Relaxed structures from a DFT study of an adlayer of NH2 on Si-terminated MnP-type RhSi(011) (axes b < a < c)

They can include metastable forms and reference structures, such as a clean host or a free molecule. Learned potentials proposed many of the starting structures, and made any amorphous part.

A slab (H16N8Rh48Si48), relaxed in rev-vdW-DF2 with the first 48 atoms held:
120
Lattice="13.2151 0 0 -5.5688 11.9845 0 0 0 25" pbc="T T F"
Si 12.645 1.027 6
Si 5.431 1.414 6
Si 7.949 4.023 6
Si 0.735 4.41 6
Si 3.253 7.019 6
Si 9.255 7.406 6
Si -1.443 10.016 6
Si 4.559 10.403 6
Rh 10.353 0.718 6.726
Rh 1.421 2.201 6.726
Rh 5.657 3.714 6.726
Rh 9.94 5.197 6.726
Rh 0.961 6.71 6.726
Rh 5.244 8.194 6.726
Rh -3.735 9.707 6.726
Rh 0.548 11.19 6.726
Rh 3.475 0.243 6.992
Rh 7.711 1.756 6.992
Rh -1.221 3.239 6.992
Rh 3.015 4.752 6.992
Rh 7.298 6.235 6.992
Rh -1.681 7.748 6.992
Rh 2.602 9.231 6.992
Rh 6.838 10.744 6.992
Si 3.701 2.543 7.718
Si 9.702 2.93 7.718
Si -0.995 5.539 7.718
Si 5.006 5.926 7.718
Si 7.524 8.535 7.718
Si 0.31 8.922 7.718
Si 2.828 11.531 7.718
Si -4.386 11.918 7.718
Si 0.161 2.173 8.795
Si 6.162 2.559 8.795
Si 8.68 5.169 8.795
Si 1.466 5.556 8.795
Si 3.984 8.165 8.795
Si -3.23 8.552 8.795
Si -0.712 11.161 8.795
Si 5.289 11.548 8.795
Rh 6.848 0.35 9.521
Rh 11.084 1.863 9.521
Rh 2.152 3.346 9.521
Rh 6.388 4.859 9.521
Rh -2.544 6.343 9.521
Rh 1.692 7.856 9.521
Rh 5.975 9.339 9.521
Rh -3.004 10.852 9.521
Rh -0.45 4.399 9.706
Rh 3.741 5.939 9.705
Rh 8.045 7.377 9.723
Rh -0.962 8.914 9.732
Rh 3.364 10.378 9.71
Rh 7.557 11.916 9.71
Rh 4.259 1.427 9.786
Rh 8.461 2.96 9.781
Si 4.412 3.74 10.45
Si 9.117 0.707 10.47
Si 1.937 1.076 10.465
Si 10.488 4.087 10.456
Si -0.275 6.709 10.508
Si 5.756 7.074 10.504
Si 8.234 9.706 10.469
Si 1.078 10.055 10.46
Si 6.936 3.743 11.627
Si 9.424 6.397 11.638
Si 5.623 0.356 11.713
Si 11.634 0.769 11.717
Si 0.931 3.392 11.724
Si 2.243 6.786 11.718
Si 4.77 9.381 11.713
Si -2.455 9.746 11.726
Rh 3.266 0.123 12.195
Rh 7.688 1.506 12.2
Rh -1.41 3.13 12.16
Rh 2.994 4.544 12.157
Rh 7.083 6.095 12.246
Rh 2.423 9.142 12.192
Rh 6.838 10.533 12.198
Rh -1.708 7.506 12.258
Rh 0.675 1.105 12.413
Rh 4.976 2.519 12.424
Rh 9.142 4.075 12.436
Rh 8.79 8.557 12.409
Rh -0.199 10.075 12.395
Rh 4.105 11.561 12.418
Rh 0.302 5.585 12.475
Rh 4.502 7.121 12.474
Si 5.144 4.922 13.154
Si -1.974 5.259 13.151
Si 9.9 1.88 13.27
Si 2.669 2.285 13.268
Si 0.531 7.929 13.293
Si 6.533 8.308 13.29
Si -4.197 10.902 13.282
Si 1.831 11.254 13.28
N 5.41 3.598 14.348
N 9.941 4.913 14.354
H 6.355 3.406 14.691
H 9.367 5.683 14.711
N 10.159 1.892 15.019
N 2.592 2.515 15.018
H 4.67 3.31 15.007
H 10.011 4.125 15.014
N 0.717 7.939 15.025
N 6.46 8.461 15.026
N -3.996 10.79 15.011
N 1.622 11.375 15.005
H 11.145 1.892 15.294
H 2.158 3.394 15.309
H 7.147 0.312 15.438
H 1.599 8.269 15.417
H 6.417 9.398 15.426
H -3.104 11.09 15.404
H 9.675 1.154 15.536
H 2.176 1.744 15.544
H -4.333 9.945 15.477
H 0.994 10.716 15.466
H 0.307 7.194 15.588
H 5.904 7.8 15.567

A slab (H16N8Rh48Si48), relaxed in rev-vdW-DF2 with the first 48 atoms held:
120
Lattice="13.2151 0 0 -5.5688 11.9845 0 0 0 25" pbc="T T F"
Si 12.645 1.027 6
Si 5.431 1.414 6
Si 7.949 4.023 6
Si 0.735 4.41 6
Si 3.253 7.019 6
Si 9.255 7.406 6
Si -1.443 10.016 6
Si 4.559 10.403 6
Rh 10.353 0.718 6.726
Rh 1.421 2.201 6.726
Rh 5.657 3.714 6.726
Rh 9.94 5.197 6.726
Rh 0.961 6.71 6.726
Rh 5.244 8.194 6.726
Rh -3.735 9.707 6.726
Rh 0.548 11.19 6.726
Rh 3.475 0.243 6.992
Rh 7.711 1.756 6.992
Rh -1.221 3.239 6.992
Rh 3.015 4.752 6.992
Rh 7.298 6.235 6.992
Rh -1.681 7.748 6.992
Rh 2.602 9.231 6.992
Rh 6.838 10.744 6.992
Si 3.701 2.543 7.718
Si 9.702 2.93 7.718
Si -0.995 5.539 7.718
Si 5.006 5.926 7.718
Si 7.524 8.535 7.718
Si 0.31 8.922 7.718
Si 2.828 11.531 7.718
Si -4.386 11.918 7.718
Si 0.161 2.173 8.795
Si 6.162 2.559 8.795
Si 8.68 5.169 8.795
Si 1.466 5.556 8.795
Si 3.984 8.165 8.795
Si -3.23 8.552 8.795
Si -0.712 11.161 8.795
Si 5.289 11.548 8.795
Rh 6.848 0.35 9.521
Rh 11.084 1.863 9.521
Rh 2.152 3.346 9.521
Rh 6.388 4.859 9.521
Rh -2.544 6.343 9.521
Rh 1.692 7.856 9.521
Rh 5.975 9.339 9.521
Rh -3.004 10.852 9.521
Rh 8.432 2.922 9.706
Rh -0.458 4.388 9.715
Rh 3.741 5.943 9.703
Rh 8.057 7.381 9.733
Rh -0.962 8.922 9.714
Rh 3.367 10.38 9.714
Rh 7.557 11.92 9.709
Rh 4.264 1.432 9.786
Si 9.116 0.713 10.474
Si 1.941 1.077 10.465
Si 4.418 3.746 10.453
Si 10.462 4.072 10.475
Si -0.279 6.712 10.474
Si 5.767 7.074 10.504
Si 8.232 9.712 10.465
Si 1.075 10.059 10.467
Si 6.985 3.783 11.63
Si 5.647 0.379 11.714
Si 11.643 0.806 11.716
Si 0.936 3.41 11.72
Si 9.465 6.399 11.728
Si 2.257 6.803 11.722
Si 4.78 9.407 11.716
Si -2.437 9.777 11.714
Rh 3.284 0.148 12.2
Rh 7.708 1.553 12.192
Rh -1.401 3.164 12.204
Rh 3.006 4.561 12.156
Rh -1.679 7.552 12.199
Rh 2.433 9.158 12.199
Rh 6.846 10.563 12.196
Rh 7.11 6.13 12.26
Rh 0.689 1.124 12.413
Rh 4.993 2.543 12.428
Rh 9.213 4.116 12.432
Rh 0.294 5.604 12.427
Rh 8.807 8.586 12.402
Rh -0.175 10.104 12.418
Rh 4.115 11.595 12.43
Rh 4.518 7.141 12.472
Si 5.176 4.942 13.145
Si 9.903 1.929 13.287
Si 2.681 2.307 13.267
Si -1.986 5.307 13.293
Si 0.517 7.922 13.289
Si 6.547 8.338 13.291
Si -4.184 10.919 13.277
Si 1.842 11.28 13.291
N 5.418 3.618 14.344
H 6.359 3.423 14.699
N 10.09 1.881 15.02
N 2.596 2.554 15.013
H 4.672 3.338 14.999
N -2.124 5.468 15.022
N 0.713 7.883 15.018
N 6.469 8.507 15.021
N -3.983 10.805 15.004
N 1.688 11.443 15.015
H 2.161 3.436 15.294
H 10.882 2.38 15.428
H -2.053 6.405 15.421
H 1.517 8.356 15.43
H 6.42 9.444 15.42
H -3.107 11.133 15.41
H 7.427 0.362 15.454
H 9.917 1.004 15.513
H 2.175 1.79 15.547
H 10.398 4.909 15.521
H 0.459 7.044 15.538
H -4.316 9.962 15.474
H 0.996 10.893 15.523
H 5.95 7.831 15.579

A slab (H20N10Rh48Si48), relaxed in rev-vdW-DF2 with the first 48 atoms held:
126
Lattice="13.2151 0 0 -5.5688 11.9845 0 0 0 25" pbc="T T F"
Si 12.645 1.027 6
Si 5.431 1.414 6
Si 7.949 4.023 6
Si 0.735 4.41 6
Si 3.253 7.019 6
Si 9.255 7.406 6
Si -1.443 10.016 6
Si 4.559 10.403 6
Rh 10.353 0.718 6.726
Rh 1.421 2.201 6.726
Rh 5.657 3.714 6.726
Rh 9.94 5.197 6.726
Rh 0.961 6.71 6.726
Rh 5.244 8.194 6.726
Rh -3.735 9.707 6.726
Rh 0.548 11.19 6.726
Rh 3.475 0.243 6.992
Rh 7.711 1.756 6.992
Rh -1.221 3.239 6.992
Rh 3.015 4.752 6.992
Rh 7.298 6.235 6.992
Rh -1.681 7.748 6.992
Rh 2.602 9.231 6.992
Rh 6.838 10.744 6.992
Si 3.701 2.543 7.718
Si 9.702 2.93 7.718
Si -0.995 5.539 7.718
Si 5.006 5.926 7.718
Si 7.524 8.535 7.718
Si 0.31 8.922 7.718
Si 2.828 11.531 7.718
Si -4.386 11.918 7.718
Si 0.161 2.173 8.795
Si 6.162 2.559 8.795
Si 8.68 5.169 8.795
Si 1.466 5.556 8.795
Si 3.984 8.165 8.795
Si -3.23 8.552 8.795
Si -0.712 11.161 8.795
Si 5.289 11.548 8.795
Rh 6.848 0.35 9.521
Rh 11.084 1.863 9.521
Rh 2.152 3.346 9.521
Rh 6.388 4.859 9.521
Rh -2.544 6.343 9.521
Rh 1.692 7.856 9.521
Rh 5.975 9.339 9.521
Rh -3.004 10.852 9.521
Rh -0.448 4.398 9.72
Rh 3.739 5.938 9.712
Rh -0.961 8.895 9.731
Rh 3.358 10.374 9.712
Rh 7.563 11.929 9.701
Rh 4.251 1.417 9.801
Rh 8.453 2.957 9.778
Rh 8.062 7.407 9.808
Si 8.235 9.727 10.448
Si 9.13 0.706 10.459
Si 1.925 1.09 10.489
Si 4.416 3.735 10.462
Si 10.48 4.086 10.479
Si -0.252 6.695 10.518
Si 5.742 7.079 10.525
Si 1.07 10.049 10.462
Si 6.9 3.729 11.627
Si 9.393 6.335 11.648
Si -2.436 9.678 11.628
Si 5.594 0.33 11.695
Si 11.619 0.793 11.716
Si 0.935 3.392 11.707
Si 2.242 6.764 11.689
Si 4.737 9.365 11.697
Rh 6.81 10.529 12.147
Rh 3.226 0.074 12.223
Rh 7.677 1.477 12.171
Rh -1.449 3.165 12.191
Rh 3.044 4.504 12.169
Rh 2.386 9.143 12.204
Rh 7.005 6.045 12.303
Rh -1.732 7.414 12.26
Rh 4.991 2.474 12.41
Rh 9.086 4.065 12.427
Rh 8.785 8.49 12.427
Rh -0.229 10.061 12.403
Rh 4.104 11.557 12.416
Rh 0.655 1.133 12.461
Rh 0.352 5.59 12.486
Rh 4.48 7.154 12.485
Si -4.245 10.905 13.133
Si 9.88 1.885 13.273
Si 2.687 2.3 13.277
Si 0.503 7.931 13.289
Si 6.506 8.3 13.289
Si 1.821 11.26 13.278
Si 5.055 5.015 13.483
Si -1.839 5.237 13.484
N 5.501 3.448 14.296
N 9.77 4.941 14.297
N -4.003 9.599 14.344
H 6.486 3.28 14.518
H 9.195 5.757 14.529
N -0.516 5.026 14.68
N 4.238 6.092 14.671
H -3.067 9.404 14.706
H 3.251 5.956 14.896
N 10.046 1.869 15.033
N 2.654 2.46 15.037
H 4.866 3.096 15.028
H -0.255 4.092 14.999
H 9.737 4.224 15.036
N 6.507 8.592 15.045
H 8.444 9.347 14.99
N 1.638 11.432 15.011
N 0.683 7.868 15.056
H -0.117 5.779 15.249
H 7.168 0.398 15.383
H 11.003 1.964 15.38
H 2.33 3.352 15.413
H 4.713 6.67 15.365
H 1.475 8.392 15.432
H 5.887 9.334 15.376
H 9.601 1.076 15.502
H 0.953 10.84 15.481
H 2.245 1.686 15.563
H -0.157 8.075 15.598
H 6.46 7.786 15.671

A slab (H20N10Rh48Si48), relaxed in rev-vdW-DF2 with the first 48 atoms held:
126
Lattice="13.2151 0 0 -5.5688 11.9845 0 0 0 25" pbc="T T F"
Si 12.645 1.027 6
Si 5.431 1.414 6
Si 7.949 4.023 6
Si 0.735 4.41 6
Si 3.253 7.019 6
Si 9.255 7.406 6
Si -1.443 10.016 6
Si 4.559 10.403 6
Rh 10.353 0.718 6.726
Rh 1.421 2.201 6.726
Rh 5.657 3.714 6.726
Rh 9.94 5.197 6.726
Rh 0.961 6.71 6.726
Rh 5.244 8.194 6.726
Rh -3.735 9.707 6.726
Rh 0.548 11.19 6.726
Rh 3.475 0.243 6.992
Rh 7.711 1.756 6.992
Rh -1.221 3.239 6.992
Rh 3.015 4.752 6.992
Rh 7.298 6.235 6.992
Rh -1.681 7.748 6.992
Rh 2.602 9.231 6.992
Rh 6.838 10.744 6.992
Si 3.701 2.543 7.718
Si 9.702 2.93 7.718
Si -0.995 5.539 7.718
Si 5.006 5.926 7.718
Si 7.524 8.535 7.718
Si 0.31 8.922 7.718
Si 2.828 11.531 7.718
Si -4.386 11.918 7.718
Si 0.161 2.173 8.795
Si 6.162 2.559 8.795
Si 8.68 5.169 8.795
Si 1.466 5.556 8.795
Si 3.984 8.165 8.795
Si -3.23 8.552 8.795
Si -0.712 11.161 8.795
Si 5.289 11.548 8.795
Rh 6.848 0.35 9.521
Rh 11.084 1.863 9.521
Rh 2.152 3.346 9.521
Rh 6.388 4.859 9.521
Rh -2.544 6.343 9.521
Rh 1.692 7.856 9.521
Rh 5.975 9.339 9.521
Rh -3.004 10.852 9.521
Rh -0.452 4.393 9.697
Rh 3.735 5.926 9.714
Rh 8.043 7.371 9.724
Rh 3.361 10.378 9.728
Rh 7.56 11.912 9.714
Rh 4.247 1.421 9.769
Rh 8.447 2.953 9.804
Rh -0.943 8.946 9.797
Si 9.091 0.732 10.466
Si 1.926 1.085 10.464
Si 4.418 3.738 10.496
Si 10.485 4.083 10.455
Si -0.288 6.701 10.475
Si 5.777 7.054 10.471
Si 8.228 9.701 10.473
Si 1.083 10.075 10.476
Si 5.598 0.341 11.589
Si 9.345 6.362 11.646
Si 4.783 9.382 11.649
Si 11.675 0.783 11.707
Si 0.969 3.383 11.722
Si 6.913 3.708 11.654
Si 2.221 6.734 11.693
Si -2.503 9.703 11.715
Rh -1.395 3.129 12.148
Rh 3.246 0.081 12.167
Rh 3.05 4.523 12.225
Rh -1.776 7.449 12.22
Rh 2.422 9.105 12.228
Rh 6.832 10.538 12.202
Rh 7.667 1.422 12.31
Rh 7.012 6.05 12.26
Rh 0.695 1.103 12.436
Rh 4.994 2.451 12.412
Rh 9.125 4.037 12.427
Rh 0.277 5.557 12.437
Rh 4.47 7.128 12.367
Rh 8.752 8.539 12.422
Rh -0.277 10.048 12.416
Rh 4.159 11.586 12.354
Si -2.013 5.232 13.149
Si 0.43 7.861 13.223
Si 9.94 1.882 13.265
Si 2.698 2.259 13.281
Si 6.481 8.294 13.269
Si -4.217 10.879 13.287
Si 1.872 11.244 13.382
Si 5.062 5.115 13.638
N 5.536 3.435 14.229
N 2.719 9.875 14.272
N 0.319 11.034 14.312
H 6.531 3.273 14.421
N 9.922 4.872 14.366
H -0.293 11.848 14.414
H 3.718 9.882 14.498
H 9.336 5.626 14.734
H 2.181 9.27 14.918
N 10.207 1.907 15.016
N 2.635 2.43 15.044
H 4.947 3.055 14.985
H 10.014 4.071 15.011
N 0.729 7.855 14.995
N 6.231 8.487 14.98
N -3.981 10.778 15.019
H 0.285 10.425 15.134
N 4.673 5.769 15.243
H 11.188 1.819 15.293
H 4.076 6.597 15.269
H 1.268 7.032 15.286
H 2.356 3.363 15.359
H -3.165 11.242 15.417
H 2.064 1.735 15.53
H -0.154 7.827 15.514
H 6.637 9.271 15.487
H -4.144 9.882 15.479
H 9.641 1.257 15.565
H 6.029 7.669 15.559
H 4.407 5.124 15.99

A slab (H20N10Rh48Si48), relaxed in rev-vdW-DF2 with the first 48 atoms held:
126
Lattice="13.2151 0 0 -5.5688 11.9845 0 0 0 25" pbc="T T F"
Si 12.645 1.027 6
Si 5.431 1.414 6
Si 7.949 4.023 6
Si 0.735 4.41 6
Si 3.253 7.019 6
Si 9.255 7.406 6
Si -1.443 10.016 6
Si 4.559 10.403 6
Rh 10.353 0.718 6.726
Rh 1.421 2.201 6.726
Rh 5.657 3.714 6.726
Rh 9.94 5.197 6.726
Rh 0.961 6.71 6.726
Rh 5.244 8.194 6.726
Rh -3.735 9.707 6.726
Rh 0.548 11.19 6.726
Rh 3.475 0.243 6.992
Rh 7.711 1.756 6.992
Rh -1.221 3.239 6.992
Rh 3.015 4.752 6.992
Rh 7.298 6.235 6.992
Rh -1.681 7.748 6.992
Rh 2.602 9.231 6.992
Rh 6.838 10.744 6.992
Si 3.701 2.543 7.718
Si 9.702 2.93 7.718
Si -0.995 5.539 7.718
Si 5.006 5.926 7.718
Si 7.524 8.535 7.718
Si 0.31 8.922 7.718
Si 2.828 11.531 7.718
Si -4.386 11.918 7.718
Si 0.161 2.173 8.795
Si 6.162 2.559 8.795
Si 8.68 5.169 8.795
Si 1.466 5.556 8.795
Si 3.984 8.165 8.795
Si -3.23 8.552 8.795
Si -0.712 11.161 8.795
Si 5.289 11.548 8.795
Rh 6.848 0.35 9.521
Rh 11.084 1.863 9.521
Rh 2.152 3.346 9.521
Rh 6.388 4.859 9.521
Rh -2.544 6.343 9.521
Rh 1.692 7.856 9.521
Rh 5.975 9.339 9.521
Rh -3.004 10.852 9.521
Rh -0.452 4.393 9.697
Rh 3.735 5.926 9.714
Rh 8.043 7.371 9.724
Rh 3.361 10.377 9.728
Rh 7.56 11.912 9.714
Rh 4.246 1.421 9.769
Rh 8.447 2.953 9.804
Rh -0.943 8.946 9.796
Si 9.091 0.732 10.465
Si 1.926 1.085 10.463
Si 4.417 3.738 10.496
Si 10.486 4.083 10.454
Si -0.288 6.701 10.474
Si 5.777 7.054 10.471
Si 8.229 9.7 10.472
Si 1.083 10.074 10.476
Si 5.598 0.34 11.589
Si 9.345 6.362 11.646
Si 4.784 9.382 11.65
Si 11.675 0.783 11.706
Si 0.97 3.384 11.723
Si 6.913 3.707 11.654
Si 2.222 6.734 11.693
Si -2.502 9.703 11.715
Rh -1.395 3.129 12.148
Rh 3.246 0.081 12.167
Rh 3.051 4.523 12.226
Rh -1.776 7.449 12.221
Rh 2.423 9.105 12.229
Rh 6.832 10.537 12.201
Rh 7.668 1.421 12.31
Rh 7.013 6.05 12.26
Rh 0.695 1.103 12.437
Rh 4.994 2.451 12.411
Rh 9.125 4.037 12.426
Rh 0.277 5.557 12.436
Rh 4.471 7.128 12.367
Rh 8.752 8.539 12.421
Rh -0.277 10.047 12.416
Rh 4.159 11.585 12.353
Si -2.013 5.232 13.15
Si 0.431 7.861 13.223
Si 9.94 1.882 13.265
Si 2.698 2.259 13.281
Si 6.481 8.294 13.269
Si -4.217 10.878 13.286
Si 1.872 11.243 13.383
Si 5.064 5.115 13.638
N 5.536 3.433 14.227
N 2.72 9.876 14.274
N 0.319 11.033 14.312
H 6.53 3.271 14.421
N 9.922 4.871 14.366
H -0.294 11.847 14.414
H 3.719 9.883 14.5
H 9.336 5.625 14.734
H 2.18 9.271 14.919
N 10.209 1.907 15.016
N 2.635 2.429 15.044
H 4.947 3.055 14.983
H 10.015 4.07 15.01
N 0.733 7.852 14.995
N 6.23 8.492 14.98
N -3.982 10.776 15.019
H 0.282 10.422 15.133
N 4.684 5.769 15.246
H 11.188 1.808 15.293
H 4.093 6.603 15.274
H 1.292 7.042 15.28
H 2.354 3.36 15.361
H -3.164 11.237 15.416
H 2.064 1.732 15.529
H -0.146 7.804 15.518
H 6.642 9.276 15.483
H -4.145 9.878 15.476
H 9.637 1.263 15.566
H 6.036 7.674 15.562
H 4.415 5.125 15.992

A slab (H20N10Rh48Si48), relaxed in rev-vdW-DF2 with the first 48 atoms held:
126
Lattice="13.2151 0 0 -5.5688 11.9845 0 0 0 25" pbc="T T F"
Si 12.645 1.027 6
Si 5.431 1.414 6
Si 7.949 4.023 6
Si 0.735 4.41 6
Si 3.253 7.019 6
Si 9.255 7.406 6
Si -1.443 10.016 6
Si 4.559 10.403 6
Rh 10.353 0.718 6.726
Rh 1.421 2.201 6.726
Rh 5.657 3.714 6.726
Rh 9.94 5.197 6.726
Rh 0.961 6.71 6.726
Rh 5.244 8.194 6.726
Rh -3.735 9.707 6.726
Rh 0.548 11.19 6.726
Rh 3.475 0.243 6.992
Rh 7.711 1.756 6.992
Rh -1.221 3.239 6.992
Rh 3.015 4.752 6.992
Rh 7.298 6.235 6.992
Rh -1.681 7.748 6.992
Rh 2.602 9.231 6.992
Rh 6.838 10.744 6.992
Si 3.701 2.543 7.718
Si 9.702 2.93 7.718
Si -0.995 5.539 7.718
Si 5.006 5.926 7.718
Si 7.524 8.535 7.718
Si 0.31 8.922 7.718
Si 2.828 11.531 7.718
Si -4.386 11.918 7.718
Si 0.161 2.173 8.795
Si 6.162 2.559 8.795
Si 8.68 5.169 8.795
Si 1.466 5.556 8.795
Si 3.984 8.165 8.795
Si -3.23 8.552 8.795
Si -0.712 11.161 8.795
Si 5.289 11.548 8.795
Rh 6.848 0.35 9.521
Rh 11.084 1.863 9.521
Rh 2.152 3.346 9.521
Rh 6.388 4.859 9.521
Rh -2.544 6.343 9.521
Rh 1.692 7.856 9.521
Rh 5.975 9.339 9.521
Rh -3.004 10.852 9.521
Rh 4.228 1.378 9.728
Rh -0.463 4.388 9.706
Rh -0.965 8.903 9.73
Rh 3.363 10.376 9.707
Rh 7.567 11.933 9.718
Rh 8.45 2.954 9.774
Rh 3.736 5.915 9.772
Rh 8.078 7.416 9.775
Si 9.123 0.706 10.46
Si 1.959 1.053 10.481
Si 4.407 3.707 10.458
Si 10.473 4.083 10.47
Si -0.277 6.714 10.481
Si 5.76 7.082 10.47
Si 8.254 9.73 10.482
Si 1.071 10.059 10.473
Si 0.886 3.407 11.608
Si 9.456 6.345 11.617
Si -2.414 9.711 11.642
Si 5.577 0.359 11.733
Si 11.644 0.797 11.72
Si 6.906 3.74 11.663
Si 2.283 6.819 11.694
Si 4.789 9.411 11.72
Rh 7.667 1.503 12.168
Rh -1.448 3.177 12.189
Rh 7.091 6.111 12.178
Rh 2.441 9.168 12.194
Rh 6.886 10.545 12.181
Rh 3.227 0.054 12.286
Rh 2.97 4.547 12.254
Rh -1.702 7.428 12.282
Rh 0.695 1.187 12.425
Rh 4.96 2.564 12.388
Rh 9.096 4.085 12.409
Rh 0.353 5.606 12.387
Rh 4.532 7.121 12.447
Rh 8.847 8.469 12.417
Rh -0.193 10.061 12.432
Rh 4.117 11.591 12.424
Si 2.703 2.266 13.177
Si 5.239 4.905 13.245
Si 9.88 1.905 13.282
Si 0.548 7.918 13.279
Si 6.532 8.297 13.285
Si 1.828 11.283 13.283
Si -1.756 5.198 13.569
Si -4.366 11.031 13.593
N 9.746 5.017 14.229
N -3.739 9.431 14.235
N 2.48 3.67 14.288
H 9.188 5.861 14.393
H -2.729 9.306 14.351
H 1.554 3.968 14.614
H 3.233 3.988 14.916
N 9.995 1.891 15.041
H 9.635 4.344 15.001
N 5.338 4.701 14.994
N 0.815 7.813 14.998
N 6.497 8.515 15.023
H 8.959 9.054 15.04
N 1.678 11.431 15.017
H 13.033 0.328 15.081
N -0.765 4.925 15.054
N -5.076 11.547 15.14
H 5.672 3.793 15.323
H -0.645 3.93 15.265
H 7.157 0.386 15.403
H 0.656 6.903 15.436
H 1.648 8.267 15.372
H 6.635 9.476 15.355
H 9.576 1.084 15.509
H 10.906 2.095 15.454
H 5.808 5.445 15.513
H 1.066 10.777 15.507
H 5.763 8.052 15.56
H -1.049 5.413 15.911
H -4.452 11.695 15.937

A slab (H24N12Rh48Si48), relaxed in rev-vdW-DF2 with the first 48 atoms held:
132
Lattice="13.2151 0 0 -5.5688 11.9845 0 0 0 25" pbc="T T F"
Si 12.645 1.027 6
Si 5.431 1.414 6
Si 7.949 4.023 6
Si 0.735 4.41 6
Si 3.253 7.019 6
Si 9.255 7.406 6
Si -1.443 10.016 6
Si 4.559 10.403 6
Rh 10.353 0.718 6.726
Rh 1.421 2.201 6.726
Rh 5.657 3.714 6.726
Rh 9.94 5.197 6.726
Rh 0.961 6.71 6.726
Rh 5.244 8.194 6.726
Rh -3.735 9.707 6.726
Rh 0.548 11.19 6.726
Rh 3.475 0.243 6.992
Rh 7.711 1.756 6.992
Rh -1.221 3.239 6.992
Rh 3.015 4.752 6.992
Rh 7.298 6.235 6.992
Rh -1.681 7.748 6.992
Rh 2.602 9.231 6.992
Rh 6.838 10.744 6.992
Si 3.701 2.543 7.718
Si 9.702 2.93 7.718
Si -0.995 5.539 7.718
Si 5.006 5.926 7.718
Si 7.524 8.535 7.718
Si 0.31 8.922 7.718
Si 2.828 11.531 7.718
Si -4.386 11.918 7.718
Si 0.161 2.173 8.795
Si 6.162 2.559 8.795
Si 8.68 5.169 8.795
Si 1.466 5.556 8.795
Si 3.984 8.165 8.795
Si -3.23 8.552 8.795
Si -0.712 11.161 8.795
Si 5.289 11.548 8.795
Rh 6.848 0.35 9.521
Rh 11.084 1.863 9.521
Rh 2.152 3.346 9.521
Rh 6.388 4.859 9.521
Rh -2.544 6.343 9.521
Rh 1.692 7.856 9.521
Rh 5.975 9.339 9.521
Rh -3.004 10.852 9.521
Rh 4.226 1.376 9.724
Rh -0.459 4.381 9.706
Rh 3.733 5.919 9.717
Rh 8.052 7.368 9.704
Rh 3.356 10.371 9.694
Rh 7.558 11.912 9.725
Rh 8.449 2.951 9.83
Rh -0.959 8.914 9.762
Si 4.408 3.711 10.449
Si 9.106 0.707 10.473
Si 1.959 1.061 10.466
Si 10.497 4.094 10.483
Si -0.273 6.711 10.457
Si 5.76 7.06 10.457
Si 8.264 9.703 10.453
Si 1.072 10.066 10.469
Si 5.557 0.356 11.624
Si 9.435 6.36 11.623
Si 11.664 0.794 11.65
Si 0.922 3.407 11.686
Si 6.919 3.735 11.684
Si 2.262 6.742 11.693
Si 4.767 9.378 11.696
Si -2.401 9.753 11.67
Rh 2.445 9.097 12.126
Rh 7.597 1.491 12.226
Rh -1.438 3.173 12.224
Rh 3.011 4.531 12.192
Rh 7.116 6.103 12.167
Rh -1.732 7.522 12.216
Rh 6.79 10.506 12.194
Rh 3.237 0.118 12.276
Rh 0.727 1.188 12.391
Rh 4.956 2.566 12.386
Rh 9.13 4.072 12.413
Rh 0.287 5.601 12.382
Rh 4.535 7.102 12.434
Rh 8.815 8.576 12.381
Rh 4.08 11.567 12.4
Rh -0.123 10.118 12.474
Si 9.948 1.841 13.216
Si 0.587 7.881 13.22
Si 2.7 2.316 13.316
Si 5.193 4.884 13.271
Si 6.556 8.199 13.259
Si -3.981 10.724 13.543
Si 1.927 11.007 13.602
Si -1.861 4.809 13.984
N 7.525 11.12 14.14
N 7.017 0.706 14.17
N -2.033 6.642 14.171
H 6.021 0.872 14.346
H 12.818 0.097 14.378
N 9.587 4.559 14.467
H -2.935 6.986 14.523
H 9.034 5.359 14.781
H -1.287 7.052 14.762
H 7.109 10.454 14.815
H 7.591 1.15 14.897
N 10.03 1.71 14.989
N 2.604 2.535 15.043
H 9.359 3.73 15.029
N 5.41 4.793 15.002
N 0.636 7.764 14.982
N 6.513 8.455 15.014
H -2.343 9.826 15.022
N -3.33 10.095 15.067
H -0.031 3.831 15.168
H 3.24 9.698 15.166
N 2.545 10.444 15.155
H 9.943 0.757 15.348
H 10.822 2.183 15.439
N -0.927 4.276 15.371
H 1.027 6.9 15.362
H 1.07 8.576 15.435
H 2.83 3.429 15.475
H 5.251 3.918 15.5
H 6.119 5.37 15.452
H 5.786 7.966 15.538
H 7.412 8.383 15.497
H 2.158 1.877 15.676
H -3.496 10.635 15.919
H 2.555 11.004 16.007
H -0.885 4.824 16.232
